Relaxed structures from a DFT study of H2 adsorbed on Ru(0001) precovered with 1.3 dmpd per nm²

They can include metastable forms and reference structures, such as a clean host or a free molecule. Learned potentials proposed many of the starting structures, and made any amorphous part.

A slab (C14H24Ru100), relaxed in rev-vdW-DF2 with the first 50 atoms held:
138
Lattice="13.5531 0 0 -6.7765 11.7373 0 0 0 25" pbc="T T F"
Ru 0 1.565 6
Ru 2.711 1.565 6
Ru 5.421 1.565 6
Ru 8.132 1.565 6
Ru 10.842 1.565 6
Ru -1.355 3.912 6
Ru 1.355 3.912 6
Ru 4.066 3.912 6
Ru 6.777 3.912 6
Ru 9.487 3.912 6
Ru -2.711 6.26 6
Ru 0 6.26 6
Ru 2.711 6.26 6
Ru 5.421 6.26 6
Ru 8.132 6.26 6
Ru -4.066 8.607 6
Ru -1.355 8.607 6
Ru 1.355 8.607 6
Ru 4.066 8.607 6
Ru 6.776 8.607 6
Ru -5.421 10.955 6
Ru -2.711 10.955 6
Ru 0 10.955 6
Ru 2.711 10.955 6
Ru 5.421 10.955 6
Ru 1.355 0.782 8.138
Ru 4.066 0.782 8.138
Ru 6.777 0.782 8.138
Ru 9.487 0.782 8.138
Ru 12.198 0.782 8.138
Ru 0 3.13 8.138
Ru 2.711 3.13 8.138
Ru 5.421 3.13 8.138
Ru 8.132 3.13 8.138
Ru 10.843 3.13 8.138
Ru -1.355 5.477 8.138
Ru 1.355 5.477 8.138
Ru 4.066 5.477 8.138
Ru 6.777 5.477 8.138
Ru 9.487 5.477 8.138
Ru -2.711 7.825 8.138
Ru 0 7.825 8.138
Ru 2.711 7.825 8.138
Ru 5.421 7.825 8.138
Ru 8.132 7.825 8.138
Ru -4.066 10.172 8.138
Ru -1.355 10.172 8.138
Ru 1.355 10.172 8.138
Ru 4.066 10.172 8.138
Ru 6.777 10.172 8.138
Ru 8.122 1.561 10.231
Ru -1.358 3.915 10.247
Ru 4.062 3.9 10.244
Ru 4.061 8.618 10.233
Ru 0.001 1.561 10.293
Ru 2.703 1.567 10.261
Ru 5.431 1.555 10.28
Ru 10.836 1.565 10.266
Ru 1.367 3.909 10.281
Ru 6.773 3.921 10.293
Ru 9.5 3.903 10.28
Ru -2.704 6.256 10.277
Ru 0 6.258 10.276
Ru 2.722 6.258 10.28
Ru 5.423 6.269 10.263
Ru 8.138 6.256 10.276
Ru -4.066 8.61 10.285
Ru -1.351 8.606 10.276
Ru 1.347 8.604 10.279
Ru 6.775 8.601 10.27
Ru -2.71 10.939 10.263
Ru 5.419 10.95 10.274
Ru -5.413 10.958 10.271
Ru -0.002 10.964 10.269
Ru 2.718 10.959 10.278
Ru 12.23 0.738 12.345
Ru 1.34 0.782 12.333
Ru 6.793 0.762 12.344
Ru 2.676 3.109 12.349
Ru 5.431 3.109 12.342
Ru 8.127 3.144 12.341
Ru 1.353 5.509 12.318
Ru 6.826 5.475 12.346
Ru 9.458 5.505 12.332
Ru -2.707 7.822 12.335
Ru 0.005 7.82 12.334
Ru 2.686 7.83 12.347
Ru 8.169 7.83 12.33
Ru -4.083 10.141 12.331
Ru -1.331 10.138 12.329
Ru 1.333 10.157 12.32
Ru 4.087 10.169 12.339
Ru 6.813 10.188 12.328
Ru 4.077 0.718 12.404
Ru 9.487 0.747 12.43
Ru 0.041 3.132 12.362
Ru -1.343 5.515 12.364
Ru 5.447 7.838 12.412
Ru 10.863 3.164 12.475
Ru 4.053 5.438 12.47
H 3.509 0.706 14.03
H 4.454 0.594 14.077
C 8.367 1.636 14.132
C -1.314 3.902 14.09
C 4.115 3.89 14.089
C 4.159 8.368 14.139
H 8.244 2.764 14.272
H -0.362 3.309 14.333
H 5.11 3.356 14.306
H 3.124 7.916 14.288
C 10.871 1.873 14.374
H -1.165 4.959 14.446
C 5.213 6.085 14.354
C 9.652 1.073 14.548
H 11.811 1.282 14.518
H 3.281 3.242 14.463
H 6.199 5.563 14.489
C 5.301 7.54 14.525
H 7.479 1.136 14.571
C 10.995 3.301 14.589
C 4.038 5.268 14.589
H 4.158 9.385 14.572
H 10.026 5.136 15.198
H 1.973 5.219 15.222
H 7.325 7.587 15.283
H 6.515 9.17 15.269
H 2.119 10.934 15.331
C 6.359 8.094 15.444
H 3.88 11.183 15.545
C 2.899 11.681 15.546
C 10.156 4.099 15.553
C 2.946 5.604 15.571
H 9.164 3.665 15.723
H 2.844 6.679 15.755
H 10.671 4.138 16.53
H 3.174 5.122 16.54
H 6.068 7.948 16.502
H 9.508 0.337 16.567

A slab (C14H24Ru100), relaxed in rev-vdW-DF2 with the first 50 atoms held:
138
Lattice="13.5531 0 0 -6.7765 11.7373 0 0 0 25" pbc="T T F"
Ru 0 1.565 6
Ru 2.711 1.565 6
Ru 5.421 1.565 6
Ru 8.132 1.565 6
Ru 10.842 1.565 6
Ru -1.355 3.912 6
Ru 1.355 3.912 6
Ru 4.066 3.912 6
Ru 6.777 3.912 6
Ru 9.487 3.912 6
Ru -2.711 6.26 6
Ru 0 6.26 6
Ru 2.711 6.26 6
Ru 5.421 6.26 6
Ru 8.132 6.26 6
Ru -4.066 8.607 6
Ru -1.355 8.607 6
Ru 1.355 8.607 6
Ru 4.066 8.607 6
Ru 6.776 8.607 6
Ru -5.421 10.955 6
Ru -2.711 10.955 6
Ru 0 10.955 6
Ru 2.711 10.955 6
Ru 5.421 10.955 6
Ru 1.355 0.782 8.138
Ru 4.066 0.782 8.138
Ru 6.777 0.782 8.138
Ru 9.487 0.782 8.138
Ru 12.198 0.782 8.138
Ru 0 3.13 8.138
Ru 2.711 3.13 8.138
Ru 5.421 3.13 8.138
Ru 8.132 3.13 8.138
Ru 10.843 3.13 8.138
Ru -1.355 5.477 8.138
Ru 1.355 5.477 8.138
Ru 4.066 5.477 8.138
Ru 6.777 5.477 8.138
Ru 9.487 5.477 8.138
Ru -2.711 7.825 8.138
Ru 0 7.825 8.138
Ru 2.711 7.825 8.138
Ru 5.421 7.825 8.138
Ru 8.132 7.825 8.138
Ru -4.066 10.172 8.138
Ru -1.355 10.172 8.138
Ru 1.355 10.172 8.138
Ru 4.066 10.172 8.138
Ru 6.777 10.172 8.138
Ru 0.007 1.553 10.275
Ru 2.708 1.568 10.27
Ru 5.434 1.571 10.254
Ru 8.139 1.561 10.271
Ru 10.846 1.567 10.271
Ru -1.352 3.922 10.262
Ru 1.359 3.917 10.278
Ru 4.067 3.9 10.272
Ru 6.774 3.91 10.29
Ru 9.495 3.921 10.271
Ru -2.717 6.255 10.252
Ru -0.003 6.261 10.271
Ru 2.704 6.262 10.277
Ru 5.421 6.26 10.272
Ru 8.131 6.26 10.287
Ru -4.067 8.611 10.277
Ru -1.352 8.611 10.28
Ru 1.353 8.605 10.278
Ru 4.066 8.613 10.259
Ru 6.771 8.597 10.271
Ru 2.712 10.949 10.291
Ru 5.42 10.942 10.287
Ru -5.417 10.955 10.266
Ru -2.709 10.952 10.276
Ru -0.006 10.957 10.27
Ru 1.359 0.802 12.327
Ru 6.808 0.782 12.333
Ru 9.46 0.756 12.33
Ru 12.204 0.774 12.335
Ru 0.035 3.103 12.347
Ru 5.446 3.14 12.335
Ru 8.111 3.122 12.332
Ru 2.695 3.151 12.327
Ru 1.372 5.445 12.326
Ru 6.806 5.43 12.331
Ru 9.443 5.477 12.349
Ru 8.165 7.809 12.35
Ru -4.037 10.156 12.334
Ru -1.34 10.19 12.327
Ru 1.346 10.181 12.337
Ru 4.06 0.789 12.427
Ru 10.846 3.101 12.407
Ru 4.042 5.449 12.36
Ru -1.313 5.502 12.437
Ru -2.681 7.848 12.358
Ru 2.684 7.806 12.36
Ru 5.422 7.768 12.447
Ru 0.006 7.866 12.356
Ru 4.036 10.205 12.357
Ru 6.807 10.192 12.425
H 4.572 1.129 14.026
H 3.748 0.638 14.103
C -1.447 7.046 14.128
C 4.045 7.087 14.121
C -1.451 2.549 14.168
C 7.949 9.325 14.154
H -0.424 3.002 14.316
C -2.531 4.822 14.348
H 8.063 8.199 14.289
H -2.449 7.55 14.354
H 3.113 7.701 14.36
C 5.438 9.121 14.368
C 10.951 3.372 14.529
H 10.038 5.342 14.491
H 3.894 6.053 14.517
H 4.502 9.715 14.527
H 12.097 1.536 14.606
C -1.355 5.644 14.56
H -0.639 7.686 14.551
C 5.31 7.691 14.565
H -4.717 9.814 14.603
C 6.666 9.899 14.551
H 9.719 1.73 15.22
H 8.908 3.314 15.239
H 0.71 5.706 15.198
H 6.287 5.858 15.173
H 0.634 0.067 15.277
C 9.87 2.804 15.413
C -0.261 5.313 15.546
C 6.147 6.892 15.533
C 6.652 11.045 15.529
H 5.663 11.525 15.553
H -0.146 4.24 15.735
H 7.136 7.327 15.72
H 10.138 2.935 16.479
H -0.494 5.796 16.512
H 5.62 6.843 16.504
H 6.861 10.672 16.549

A slab (C14H24Ru100), relaxed in rev-vdW-DF2 with the first 50 atoms held:
138
Lattice="13.5531 0 0 -6.7765 11.7373 0 0 0 25" pbc="T T F"
Ru 0 1.565 6
Ru 2.711 1.565 6
Ru 5.421 1.565 6
Ru 8.132 1.565 6
Ru 10.842 1.565 6
Ru -1.355 3.912 6
Ru 1.355 3.912 6
Ru 4.066 3.912 6
Ru 6.777 3.912 6
Ru 9.487 3.912 6
Ru -2.711 6.26 6
Ru 0 6.26 6
Ru 2.711 6.26 6
Ru 5.421 6.26 6
Ru 8.132 6.26 6
Ru -4.066 8.607 6
Ru -1.355 8.607 6
Ru 1.355 8.607 6
Ru 4.066 8.607 6
Ru 6.776 8.607 6
Ru -5.421 10.955 6
Ru -2.711 10.955 6
Ru 0 10.955 6
Ru 2.711 10.955 6
Ru 5.421 10.955 6
Ru 1.355 0.782 8.138
Ru 4.066 0.782 8.138
Ru 6.777 0.782 8.138
Ru 9.487 0.782 8.138
Ru 12.198 0.782 8.138
Ru 0 3.13 8.138
Ru 2.711 3.13 8.138
Ru 5.421 3.13 8.138
Ru 8.132 3.13 8.138
Ru 10.843 3.13 8.138
Ru -1.355 5.477 8.138
Ru 1.355 5.477 8.138
Ru 4.066 5.477 8.138
Ru 6.777 5.477 8.138
Ru 9.487 5.477 8.138
Ru -2.711 7.825 8.138
Ru 0 7.825 8.138
Ru 2.711 7.825 8.138
Ru 5.421 7.825 8.138
Ru 8.132 7.825 8.138
Ru -4.066 10.172 8.138
Ru -1.355 10.172 8.138
Ru 1.355 10.172 8.138
Ru 4.066 10.172 8.138
Ru 6.777 10.172 8.138
Ru 4.072 3.895 10.229
Ru 9.492 3.915 10.225
Ru -0.011 6.258 10.249
Ru 2.719 10.952 10.248
Ru 0.002 1.562 10.285
Ru 2.7 1.557 10.274
Ru 5.431 1.567 10.271
Ru 8.136 1.571 10.274
Ru 10.83 1.557 10.283
Ru -1.347 3.916 10.277
Ru 1.356 3.92 10.286
Ru 6.776 3.906 10.272
Ru -2.72 6.259 10.28
Ru 2.718 6.253 10.261
Ru 5.418 6.261 10.271
Ru 8.139 6.253 10.276
Ru -4.071 8.615 10.275
Ru -1.359 8.615 10.273
Ru 1.353 8.599 10.292
Ru 4.071 8.605 10.28
Ru 6.774 8.604 10.274
Ru -2.712 10.946 10.27
Ru 5.416 10.947 10.278
Ru -5.415 10.959 10.271
Ru -0.005 10.962 10.274
Ru 1.33 0.784 12.34
Ru 6.758 0.787 12.336
Ru 12.24 0.791 12.327
Ru -0.006 3.086 12.328
Ru 2.702 3.121 12.336
Ru 5.433 3.136 12.324
Ru 10.873 3.134 12.34
Ru 6.779 5.496 12.315
Ru 9.483 5.5 12.346
Ru -2.758 7.84 12.322
Ru 2.729 7.813 12.338
Ru 5.45 7.839 12.328
Ru 8.126 7.82 12.335
Ru -4.075 10.146 12.332
Ru -1.344 10.151 12.326
Ru 6.785 10.165 12.335
Ru 4.062 0.744 12.421
Ru 8.121 3.157 12.443
Ru -1.38 5.481 12.357
Ru 4.1 5.477 12.424
Ru -0.036 7.866 12.361
Ru 1.339 10.148 12.353
Ru 4.102 10.132 12.367
Ru 9.51 0.74 12.479
Ru 1.313 5.474 12.459
H 3.538 0.645 14.055
H 4.487 0.783 14.084
C 9.473 3.672 14.132
C -0.06 6.336 14.079
C 2.721 10.905 14.102
C 3.865 4.146 14.177
H 10.523 3.222 14.253
H 2.95 3.48 14.293
C 2.385 6.185 14.33
H -0.035 7.459 14.326
C 8.452 1.37 14.392
H 2.414 7.307 14.445
H 3.556 10.236 14.449
H 1.73 10.395 14.351
H 7.473 0.851 14.54
C 3.696 5.554 14.528
H -1.044 5.939 14.452
C 9.625 0.547 14.59
C 8.364 2.824 14.561
H 4.731 3.643 14.635
H 9.486 4.685 14.583
C 1.094 5.576 14.575
H 11.715 0.465 15.15
H 0.054 3.785 15.203
H 5.693 5.893 15.299
H 4.652 7.327 15.306
H 7.187 4.42 15.418
C 10.761 0.874 15.525
H 6.435 2.8 15.532
C 4.662 6.235 15.463
C 7.387 3.352 15.577
C 0.842 4.467 15.565
H 10.889 1.95 15.689
H 1.736 3.873 15.784
H 10.559 0.41 16.508
H 0.497 4.91 16.517
H 4.387 6.038 16.516
H 7.794 3.224 16.598

A slab (C14H24Ru100), relaxed in rev-vdW-DF2 with the first 50 atoms held:
138
Lattice="13.5531 0 0 -6.7765 11.7373 0 0 0 25" pbc="T T F"
Ru 0 1.565 6
Ru 2.711 1.565 6
Ru 5.421 1.565 6
Ru 8.132 1.565 6
Ru 10.842 1.565 6
Ru -1.355 3.912 6
Ru 1.355 3.912 6
Ru 4.066 3.912 6
Ru 6.777 3.912 6
Ru 9.487 3.912 6
Ru -2.711 6.26 6
Ru 0 6.26 6
Ru 2.711 6.26 6
Ru 5.421 6.26 6
Ru 8.132 6.26 6
Ru -4.066 8.607 6
Ru -1.355 8.607 6
Ru 1.355 8.607 6
Ru 4.066 8.607 6
Ru 6.776 8.607 6
Ru -5.421 10.955 6
Ru -2.711 10.955 6
Ru 0 10.955 6
Ru 2.711 10.955 6
Ru 5.421 10.955 6
Ru 1.355 0.782 8.138
Ru 4.066 0.782 8.138
Ru 6.777 0.782 8.138
Ru 9.487 0.782 8.138
Ru 12.198 0.782 8.138
Ru 0 3.13 8.138
Ru 2.711 3.13 8.138
Ru 5.421 3.13 8.138
Ru 8.132 3.13 8.138
Ru 10.843 3.13 8.138
Ru -1.355 5.477 8.138
Ru 1.355 5.477 8.138
Ru 4.066 5.477 8.138
Ru 6.777 5.477 8.138
Ru 9.487 5.477 8.138
Ru -2.711 7.825 8.138
Ru 0 7.825 8.138
Ru 2.711 7.825 8.138
Ru 5.421 7.825 8.138
Ru 8.132 7.825 8.138
Ru -4.066 10.172 8.138
Ru -1.355 10.172 8.138
Ru 1.355 10.172 8.138
Ru 4.066 10.172 8.138
Ru 6.777 10.172 8.138
Ru 1.36 8.617 10.23
Ru 0.006 1.561 10.276
Ru 2.709 1.563 10.278
Ru 5.43 1.562 10.268
Ru 8.131 1.562 10.271
Ru 10.835 1.571 10.256
Ru -1.349 3.911 10.292
Ru 1.358 3.905 10.252
Ru 4.058 3.902 10.281
Ru 6.778 3.913 10.281
Ru 9.494 3.904 10.266
Ru -2.715 6.266 10.271
Ru 0.002 6.261 10.264
Ru 2.701 6.253 10.284
Ru 5.427 6.261 10.284
Ru 8.135 6.254 10.269
Ru -4.056 8.608 10.265
Ru -1.358 8.593 10.276
Ru 4.078 8.604 10.299
Ru 6.768 8.607 10.257
Ru -5.421 10.945 10.262
Ru -2.716 10.953 10.277
Ru 0.005 10.957 10.271
Ru 2.708 10.955 10.283
Ru 5.425 10.959 10.282
Ru 1.356 0.724 12.326
Ru 4.07 0.776 12.334
Ru 6.732 0.753 12.329
Ru 5.383 3.112 12.326
Ru 10.882 3.147 12.328
Ru -1.391 5.478 12.341
Ru 4.107 5.486 12.332
Ru 6.754 5.471 12.347
Ru -2.722 7.827 12.326
Ru 2.732 7.821 12.346
Ru 5.405 7.819 12.339
Ru -4.049 10.192 12.331
Ru -1.38 10.183 12.325
Ru 1.312 10.165 12.338
Ru 4.113 10.162 12.347
Ru 6.787 10.167 12.327
Ru 9.469 0.725 12.444
Ru 12.223 0.77 12.354
Ru -0.012 3.097 12.364
Ru 2.749 3.092 12.372
Ru 8.086 3.135 12.434
Ru 9.51 5.47 12.351
Ru -0.019 7.83 12.418
Ru 8.13 7.836 12.418
Ru 1.378 5.438 12.467
C 1.333 3.872 14.09
H 7.644 7.884 14.069
H 8.594 7.866 14.075
C 1.265 8.36 14.143
C 10.835 0.266 14.183
C 8.312 4.542 14.175
H 11.767 0.903 14.337
C 9.411 2.312 14.319
H 10.384 2.894 14.325
H 0.346 3.338 14.332
H 2.305 7.919 14.288
H 9.315 5.044 14.355
C 0.234 6.065 14.367
H 2.171 3.22 14.462
H -0.744 5.535 14.506
C 0.133 7.519 14.532
C 9.572 0.89 14.589
C 8.233 3.132 14.567
H 7.502 5.169 14.596
C 1.417 5.254 14.583
H 1.25 9.377 14.576
H 4.224 11.006 14.628
H 7.662 0.028 15.245
H 6.655 1.75 15.192
H 3.489 5.207 15.199
H 6.251 3.463 15.309
H -1.888 7.549 15.298
H -1.094 9.14 15.277
C 7.067 2.735 15.441
C -0.927 8.066 15.454
C 8.708 0.121 15.566
C 2.519 5.594 15.553
H 2.624 6.67 15.731
H 2.335 10.844 15.688
H 7.358 2.735 16.507
H 2.297 5.119 16.527
H -0.631 7.924 16.511
H 8.723 0.605 16.558

A slab (C14H24Ru100), relaxed in rev-vdW-DF2 with the first 50 atoms held:
138
Lattice="13.5531 0 0 -6.7765 11.7373 0 0 0 25" pbc="T T F"
Ru 0 1.565 6
Ru 2.711 1.565 6
Ru 5.421 1.565 6
Ru 8.132 1.565 6
Ru 10.842 1.565 6
Ru -1.355 3.912 6
Ru 1.355 3.912 6
Ru 4.066 3.912 6
Ru 6.777 3.912 6
Ru 9.487 3.912 6
Ru -2.711 6.26 6
Ru 0 6.26 6
Ru 2.711 6.26 6
Ru 5.421 6.26 6
Ru 8.132 6.26 6
Ru -4.066 8.607 6
Ru -1.355 8.607 6
Ru 1.355 8.607 6
Ru 4.066 8.607 6
Ru 6.776 8.607 6
Ru -5.421 10.955 6
Ru -2.711 10.955 6
Ru 0 10.955 6
Ru 2.711 10.955 6
Ru 5.421 10.955 6
Ru 1.355 0.782 8.138
Ru 4.066 0.782 8.138
Ru 6.777 0.782 8.138
Ru 9.487 0.782 8.138
Ru 12.198 0.782 8.138
Ru 0 3.13 8.138
Ru 2.711 3.13 8.138
Ru 5.421 3.13 8.138
Ru 8.132 3.13 8.138
Ru 10.843 3.13 8.138
Ru -1.355 5.477 8.138
Ru 1.355 5.477 8.138
Ru 4.066 5.477 8.138
Ru 6.777 5.477 8.138
Ru 9.487 5.477 8.138
Ru -2.711 7.825 8.138
Ru 0 7.825 8.138
Ru 2.711 7.825 8.138
Ru 5.421 7.825 8.138
Ru 8.132 7.825 8.138
Ru -4.066 10.172 8.138
Ru -1.355 10.172 8.138
Ru 1.355 10.172 8.138
Ru 4.066 10.172 8.138
Ru 6.777 10.172 8.138
Ru 4.072 3.917 10.229
Ru -2.706 10.952 10.246
Ru -0.009 1.565 10.266
Ru 2.715 1.574 10.264
Ru 5.411 1.558 10.275
Ru 8.127 1.556 10.276
Ru 10.844 1.56 10.27
Ru -1.363 3.914 10.279
Ru 1.358 3.903 10.275
Ru 6.785 3.916 10.275
Ru 9.482 3.915 10.265
Ru -2.705 6.253 10.254
Ru -0.002 6.261 10.291
Ru 2.713 6.255 10.274
Ru 5.416 6.262 10.282
Ru 8.131 6.263 10.278
Ru -4.068 8.606 10.273
Ru -1.347 8.608 10.278
Ru 1.358 8.604 10.276
Ru 4.066 8.608 10.274
Ru 6.771 8.605 10.274
Ru -0.004 10.945 10.277
Ru 2.715 10.948 10.283
Ru 5.419 10.95 10.279
Ru -5.422 10.954 10.282
Ru 1.304 0.787 12.342
Ru 6.795 0.765 12.323
Ru 12.236 0.756 12.335
Ru 0 3.12 12.324
Ru 5.448 3.132 12.34
Ru 8.1 3.094 12.343
Ru 1.325 5.482 12.33
Ru 6.75 5.49 12.324
Ru -2.703 7.811 12.344
Ru 0.017 7.827 12.34
Ru 2.71 7.823 12.338
Ru 5.413 7.815 12.335
Ru 1.359 10.169 12.338
Ru 4.074 10.161 12.343
Ru 6.77 10.167 12.335
Ru 9.479 0.742 12.352
Ru 2.694 3.146 12.429
Ru 10.845 3.091 12.415
Ru -1.3 5.472 12.351
Ru 4.064 5.502 12.355
Ru 9.437 5.502 12.447
Ru 8.117 7.856 12.354
Ru -1.319 10.136 12.361
Ru -4.087 10.168 12.352
Ru 4.096 0.748 12.474
C 9.524 2.498 14.139
C 4.039 3.712 14.113
C -3.993 7.006 14.127
C -2.744 10.941 14.098
H 8.491 2.954 14.286
H 5.085 3.264 14.255
H -2.982 7.49 14.347
H -3.741 10.432 14.336
C 2.99 1.421 14.381
C 10.607 4.773 14.366
H 2.005 0.916 14.535
C 2.92 2.878 14.549
C 10.661 3.321 14.541
H -1.961 5.279 14.525
H 8.752 7.663 14.525
H -1.912 10.275 14.453
C 4.156 0.584 14.585
H 9.512 1.479 14.58
H 4.049 4.734 14.55
C 9.44 5.61 14.568
H 6.234 0.474 15.171
H 7.366 5.707 15.172
H 11.91 1.697 15.251
H 1.683 4.482 15.319
H -0.927 3.326 15.404
C 5.285 0.906 15.531
H 0.994 2.844 15.495
C 11.691 2.753 15.477
C 1.923 3.429 15.531
C 8.323 5.287 15.529
H 5.429 1.983 15.679
H 8.187 4.212 15.696
H -6.104 10.598 15.757
H 5.064 0.462 16.519
H 11.335 2.82 16.523
H 8.549 5.748 16.508
H -5.823 10.678 16.452
H 2.324 3.36 16.56

A slab (C14H24Ru100), relaxed in rev-vdW-DF2 with the first 50 atoms held:
138
Lattice="13.5531 0 0 -6.7765 11.7373 0 0 0 25" pbc="T T F"
Ru 0 1.565 6
Ru 2.711 1.565 6
Ru 5.421 1.565 6
Ru 8.132 1.565 6
Ru 10.842 1.565 6
Ru -1.355 3.912 6
Ru 1.355 3.912 6
Ru 4.066 3.912 6
Ru 6.777 3.912 6
Ru 9.487 3.912 6
Ru -2.711 6.26 6
Ru 0 6.26 6
Ru 2.711 6.26 6
Ru 5.421 6.26 6
Ru 8.132 6.26 6
Ru -4.066 8.607 6
Ru -1.355 8.607 6
Ru 1.355 8.607 6
Ru 4.066 8.607 6
Ru 6.776 8.607 6
Ru -5.421 10.955 6
Ru -2.711 10.955 6
Ru 0 10.955 6
Ru 2.711 10.955 6
Ru 5.421 10.955 6
Ru 1.355 0.782 8.138
Ru 4.066 0.782 8.138
Ru 6.777 0.782 8.138
Ru 9.487 0.782 8.138
Ru 12.198 0.782 8.138
Ru 0 3.13 8.138
Ru 2.711 3.13 8.138
Ru 5.421 3.13 8.138
Ru 8.132 3.13 8.138
Ru 10.843 3.13 8.138
Ru -1.355 5.477 8.138
Ru 1.355 5.477 8.138
Ru 4.066 5.477 8.138
Ru 6.777 5.477 8.138
Ru 9.487 5.477 8.138
Ru -2.711 7.825 8.138
Ru 0 7.825 8.138
Ru 2.711 7.825 8.138
Ru 5.421 7.825 8.138
Ru 8.132 7.825 8.138
Ru -4.066 10.172 8.138
Ru -1.355 10.172 8.138
Ru 1.355 10.172 8.138
Ru 4.066 10.172 8.138
Ru 6.777 10.172 8.138
Ru 8.125 1.566 10.225
Ru -1.358 3.915 10.248
Ru 4.061 3.905 10.25
Ru 4.06 8.618 10.232
Ru -0.002 1.564 10.284
Ru 2.712 1.562 10.272
Ru 5.424 1.552 10.28
Ru 10.835 1.565 10.266
Ru 1.365 3.907 10.282
Ru 6.771 3.923 10.29
Ru 9.498 3.905 10.28
Ru -2.706 6.259 10.279
Ru 0 6.26 10.276
Ru 2.722 6.257 10.283
Ru 5.422 6.269 10.264
Ru 8.136 6.258 10.276
Ru -4.064 8.61 10.279
Ru -1.356 8.606 10.27
Ru 1.343 8.607 10.28
Ru 6.777 8.605 10.27
Ru -5.418 10.955 10.277
Ru -2.713 10.951 10.269
Ru 0.002 10.962 10.276
Ru 2.714 10.961 10.278
Ru 5.42 10.952 10.275
Ru 4.076 0.73 12.327
Ru 12.228 0.738 12.347
Ru 1.363 0.779 12.333
Ru 6.762 0.766 12.348
Ru 8.122 3.145 12.338
Ru 1.348 5.513 12.32
Ru 6.825 5.481 12.346
Ru 9.456 5.506 12.331
Ru -2.709 7.829 12.334
Ru 0.002 7.821 12.334
Ru 2.684 7.834 12.347
Ru 8.17 7.831 12.33
Ru -4.071 10.173 12.34
Ru -1.347 10.164 12.335
Ru 1.332 10.157 12.322
Ru 4.084 10.172 12.337
Ru 6.809 10.191 12.328
Ru 9.485 0.751 12.426
Ru 0.039 3.128 12.361
Ru 2.683 3.094 12.363
Ru 5.422 3.098 12.354
Ru -1.344 5.515 12.364
Ru 5.445 7.842 12.414
Ru 10.861 3.164 12.479
Ru 4.051 5.442 12.468
C 8.345 1.634 14.12
C -1.33 3.902 14.092
C 4.104 3.879 14.083
C 4.151 8.36 14.138
H 8.219 2.764 14.261
H -0.381 3.312 14.341
H 5.099 3.341 14.309
H 3.114 7.907 14.283
C 10.85 1.877 14.379
H -1.183 4.964 14.438
C 5.203 6.074 14.354
C 9.629 1.077 14.546
H 11.788 1.286 14.529
H 3.273 3.224 14.461
H 6.188 5.553 14.492
C 5.291 7.53 14.527
H 7.454 1.136 14.559
C 10.974 3.307 14.589
C 4.027 5.257 14.585
H 4.149 9.374 14.579
H 9.978 5.138 15.169
H 1.954 5.235 15.2
H 7.312 7.575 15.296
H 6.505 9.16 15.276
H 2.093 10.936 15.321
C 10.13 4.111 15.543
C 6.346 8.084 15.45
H 3.854 11.183 15.541
C 2.872 11.682 15.541
C 2.932 5.593 15.565
H 9.147 3.663 15.731
H 2.849 6.667 15.77
H 10.653 4.18 16.514
H 3.142 5.087 16.524
H 6.049 7.94 16.507
H 9.478 0.335 16.562
H 4.692 2.849 18.143
H 4.023 2.962 18.464
